Relaxed structures: Fm-3m Ir(111) on Pm-3m YAg(100)

12 cells of Ir(111) on 6 of YAg(100), with [10-1] along [012]; the film is strained by +4.7% and −2.2% in the plane and −0.6% along its normal. The learned potential PET-MAD placed the film on the substrate, for up to three pairs of terminations. DFT then relaxed up to 6 Å on each side of the interface, with the rest of the substrate held and the rest of the film rigid, and the same atoms of each slab alone.

The interface (Ag24Ir72Y24), relaxed in r2SCAN+rVV10:
120
Lattice="3.61 7.22 0 -7.22 7.22 0 0 0 40.32" pbc="T T F"
Ag -1.803 1.807 7.242
Ag -5.413 5.417 7.242
Ag -1.803 5.417 7.242
Ag 1.807 5.417 7.242
Ag -5.413 9.027 7.242
Ag -1.803 9.027 7.242
Y 0 3.607 8.953
Y -3.61 7.218 8.953
Y 0 7.217 8.953
Y 3.61 7.217 8.953
Y -3.61 10.828 8.953
Y 0 10.827 8.953
Ag -1.802 1.808 10.776
Ag -5.412 5.418 10.776
Ag -1.802 5.418 10.776
Ag 1.808 5.418 10.776
Ag -5.412 9.028 10.776
Ag -1.802 9.028 10.776
Y 0 0 12.56
Y -3.61 3.61 12.56
Y 0 3.61 12.56
Y -3.61 7.22 12.56
Y 0 7.22 12.56
Y -3.61 10.83 12.56
Ag -1.805 1.805 14.365
Ag -5.415 5.415 14.365
Ag -1.805 5.415 14.365
Ag 1.805 5.415 14.365
Ag -5.415 9.025 14.365
Ag -1.805 9.025 14.365
Y -0.001 0.005 16.167
Y -0.004 3.599 16.163
Y -3.613 7.223 16.153
Y 0.005 7.212 16.167
Y -3.601 10.811 16.16
Y 0.002 10.818 16.163
Ag -1.806 12.634 17.801
Ag -1.818 5.424 17.863
Ag 1.828 5.373 17.857
Ag -1.774 8.969 17.872
Ag 1.786 9.014 17.881
Ag -5.42 9.056 17.879
Y -0.1 3.654 19.799
Y 0.119 7.084 19.837
Y -3.615 7.154 19.794
Y -3.569 10.893 19.831
Y -0.076 10.871 19.842
Y -3.558 14.384 19.818
Ir 1.353 5.383 22.009
Ir -1.404 5.479 22.006
Ir -4.124 5.483 22.096
Ir -5.591 7.816 22.131
Ir -1.712 10.255 22.13
Ir -3.205 12.665 22.107
Ir -2.528 3.006 22.172
Ir -2.897 7.908 22.229
Ir 2.448 7.853 22.168
Ir -4.468 10.217 22.227
Ir 0.108 2.973 22.289
Ir -0.244 7.978 22.268
Ir -5.47 6.241 24.34
Ir -2.75 6.233 24.316
Ir -0.043 6.217 24.273
Ir 2.651 6.224 24.324
Ir 0.24 1.379 24.418
Ir -1.275 3.881 24.38
Ir 1.424 3.864 24.393
Ir -4.267 8.637 24.423
Ir -1.586 8.711 24.45
Ir 1.118 8.67 24.434
Ir -3.077 11.059 24.373
Ir -0.36 11.076 24.359
Ir -1.41 7.034 26.547
Ir -1.126 2.243 26.564
Ir -2.642 4.66 26.565
Ir 0.061 4.661 26.566
Ir -6.838 7.038 26.562
Ir -4.122 7.039 26.562
Ir 1.286 7.035 26.551
Ir -5.648 9.461 26.568
Ir -2.949 9.476 26.585
Ir -0.231 9.474 26.581
Ir -4.45 11.878 26.565
Ir -1.736 11.878 26.556
Ir -2.508 3.055 28.766
Ir 0.2 3.055 28.766
Ir -4.012 5.462 28.766
Ir -1.305 5.462 28.766
Ir 1.403 5.462 28.766
Ir -5.516 7.868 28.766
Ir -2.809 7.868 28.766
Ir -0.101 7.868 28.766
Ir 2.606 7.868 28.766
Ir -4.313 10.275 28.766
Ir -1.605 10.275 28.766
Ir -3.11 12.682 28.766
Ir 0.327 1.463 30.951
Ir -1.177 3.87 30.951
Ir 1.53 3.87 30.951
Ir -5.389 6.276 30.951
Ir -2.681 6.276 30.951
Ir 0.026 6.276 30.951
Ir 2.734 6.276 30.951
Ir -4.185 8.683 30.951
Ir -1.478 8.683 30.951
Ir 1.23 8.683 30.951
Ir -2.982 11.09 30.951
Ir -0.275 11.09 30.951
Ir -1.046 2.277 33.091
Ir -2.551 4.684 33.091
Ir 0.157 4.684 33.091
Ir -6.762 7.091 33.091
Ir -4.055 7.091 33.091
Ir -1.347 7.091 33.091
Ir 1.36 7.091 33.091
Ir -5.559 9.497 33.091
Ir -2.851 9.497 33.091
Ir -0.144 9.497 33.091
Ir -4.356 11.904 33.091
Ir -1.648 11.904 33.091

The strained slab of Fm-3m Ir(111) alone (Ir72), relaxed in r2SCAN+rVV10:
72
Lattice="3.61 7.22 0 -7.22 7.22 0 0 0 24" pbc="T T F"
Ir -2.622 3.033 6.574
Ir 0.086 3.033 6.574
Ir -4.126 5.44 6.574
Ir -1.418 5.439 6.574
Ir 1.289 5.44 6.574
Ir -5.63 7.846 6.574
Ir -2.923 7.847 6.574
Ir -0.215 7.846 6.574
Ir 2.492 7.847 6.574
Ir -4.426 10.252 6.574
Ir -1.719 10.253 6.574
Ir -3.223 12.659 6.574
Ir 0.227 1.427 8.72
Ir -1.277 3.834 8.72
Ir 1.431 3.834 8.72
Ir -5.489 6.24 8.72
Ir -2.781 6.24 8.72
Ir -0.073 6.24 8.72
Ir 2.634 6.24 8.72
Ir -4.285 8.647 8.72
Ir -1.578 8.647 8.72
Ir 1.13 8.647 8.72
Ir -3.082 11.053 8.72
Ir -0.374 11.053 8.72
Ir -1.144 2.232 10.909
Ir -2.648 4.638 10.909
Ir 0.06 4.638 10.909
Ir -6.859 7.045 10.909
Ir -4.152 7.045 10.909
Ir -1.444 7.045 10.909
Ir 1.263 7.045 10.909
Ir -5.656 9.452 10.909
Ir -2.949 9.452 10.909
Ir -0.241 9.452 10.909
Ir -4.453 11.858 10.909
Ir -1.745 11.858 10.909
Ir -2.527 3.049 13.113
Ir 0.18 3.049 13.113
Ir -4.032 5.456 13.113
Ir -1.324 5.456 13.113
Ir 1.384 5.456 13.113
Ir -5.536 7.862 13.113
Ir -2.828 7.862 13.113
Ir -0.121 7.862 13.113
Ir 2.587 7.862 13.113
Ir -4.332 10.269 13.113
Ir -1.625 10.269 13.113
Ir -3.129 12.676 13.113
Ir 0.308 1.457 15.298
Ir -1.197 3.864 15.298
Ir 1.511 3.864 15.298
Ir -5.408 6.27 15.298
Ir -2.701 6.27 15.298
Ir 0.007 6.27 15.298
Ir 2.714 6.27 15.298
Ir -4.205 8.677 15.298
Ir -1.497 8.677 15.298
Ir 1.21 8.677 15.298
Ir -3.002 11.084 15.298
Ir -0.294 11.084 15.298
Ir -1.066 2.271 17.438
Ir -2.57 4.678 17.438
Ir 0.137 4.678 17.438
Ir -6.782 7.085 17.438
Ir -4.074 7.085 17.438
Ir -1.367 7.085 17.438
Ir 1.341 7.085 17.438
Ir -5.578 9.491 17.438
Ir -2.871 9.491 17.438
Ir -0.163 9.491 17.438
Ir -4.375 11.898 17.438
Ir -1.667 11.898 17.438

The interface (Ag24Ir72Y24), relaxed in r2SCAN+rVV10:
120
Lattice="3.61 7.22 0 -7.22 7.22 0 0 0 38.4" pbc="T T F"
Y -3.606 3.613 6.605
Y 0.004 3.613 6.605
Y -7.216 7.223 6.605
Y -3.606 7.223 6.605
Y 0.004 7.223 6.605
Y -3.606 10.833 6.605
Ag -1.803 1.808 8.257
Ag -5.413 5.418 8.257
Ag -1.803 5.418 8.257
Ag 1.807 5.418 8.257
Ag -5.413 9.028 8.257
Ag -1.803 9.028 8.257
Y 0 0 10.128
Y -3.61 3.61 10.128
Y 0 3.61 10.128
Y -3.61 7.22 10.128
Y 0 7.22 10.128
Y -3.61 10.83 10.128
Ag -1.805 1.805 11.925
Ag -5.415 5.415 11.925
Ag -1.805 5.415 11.925
Ag 1.805 5.415 11.925
Ag -5.415 9.025 11.925
Ag -1.805 9.025 11.925
Y 0 0 13.73
Y -3.61 3.61 13.73
Y 0 3.61 13.73
Y -3.61 7.22 13.73
Y 0 7.22 13.73
Y -3.61 10.83 13.73
Ag -1.773 2.068 15.755
Ag -1.772 4.993 15.831
Ag 1.817 5.141 15.782
Ag -5.47 9.418 15.832
Ag -1.812 9.426 15.797
Ag -1.843 12.304 15.764
Y -3.597 7.221 16.756
Y -0.092 7.247 16.91
Y -7.16 7.208 17.028
Y -0.011 3.548 18.298
Y -0.003 10.715 18.274
Y -3.613 11.034 18.286
Ag -1.884 5.823 18.679
Ag -5.161 5.876 18.689
Ag 1.617 5.89 18.702
Ag 1.81 8.521 18.674
Ag -5.2 8.643 18.707
Ag -2.045 8.626 18.687
Ir -3.333 4.864 20.916
Ir -0.58 4.853 20.91
Ir 3.3 7.201 20.888
Ir 0.591 7.283 20.933
Ir -3.628 9.618 20.918
Ir -0.917 9.663 20.939
Ir 0.865 2.428 20.959
Ir -1.836 2.514 20.969
Ir 2.132 4.737 20.98
Ir -4.825 7.22 21.012
Ir -2.108 7.235 21.004
Ir -2.427 12.005 20.961
Ir -3.198 3.269 23.122
Ir -0.48 3.275 23.121
Ir -1.971 5.639 23.148
Ir 0.731 5.672 23.112
Ir -6.198 8.023 23.123
Ir -3.474 8.029 23.149
Ir -0.767 8.051 23.133
Ir 1.94 8.069 23.088
Ir -4.985 10.416 23.134
Ir -2.283 10.437 23.131
Ir -3.79 12.857 23.105
Ir -4.685 5.626 23.154
Ir -0.337 1.641 25.311
Ir -1.839 4.034 25.33
Ir 0.869 4.047 25.316
Ir -6.058 6.442 25.325
Ir -3.342 6.435 25.331
Ir -0.625 6.443 25.325
Ir 2.075 6.452 25.312
Ir -4.855 8.847 25.326
Ir -2.136 8.843 25.331
Ir 0.578 8.852 25.31
Ir -0.944 11.248 25.333
Ir -3.651 11.26 25.315
Ir -1.713 2.443 27.524
Ir 0.995 2.443 27.524
Ir -3.217 4.85 27.524
Ir -0.509 4.85 27.524
Ir 2.198 4.85 27.524
Ir -4.721 7.257 27.524
Ir -2.014 7.257 27.524
Ir 0.694 7.257 27.524
Ir 3.401 7.257 27.524
Ir -3.518 9.663 27.524
Ir -0.81 9.663 27.524
Ir -2.314 12.07 27.524
Ir -3.09 3.258 29.709
Ir -0.382 3.258 29.709
Ir -4.594 5.665 29.709
Ir -1.886 5.665 29.709
Ir 0.821 5.665 29.709
Ir -6.098 8.072 29.709
Ir -3.39 8.072 29.709
Ir -0.683 8.071 29.709
Ir 2.025 8.071 29.709
Ir -4.895 10.478 29.709
Ir -2.187 10.478 29.709
Ir -3.691 12.885 29.709
Ir -0.251 1.666 31.849
Ir -1.756 4.072 31.849
Ir 0.952 4.072 31.849
Ir -5.967 6.479 31.849
Ir -3.26 6.479 31.849
Ir -0.552 6.479 31.849
Ir 2.155 6.479 31.849
Ir -4.764 8.886 31.849
Ir -2.056 8.886 31.849
Ir 0.651 8.886 31.849
Ir -3.561 11.292 31.849
Ir -0.853 11.292 31.849
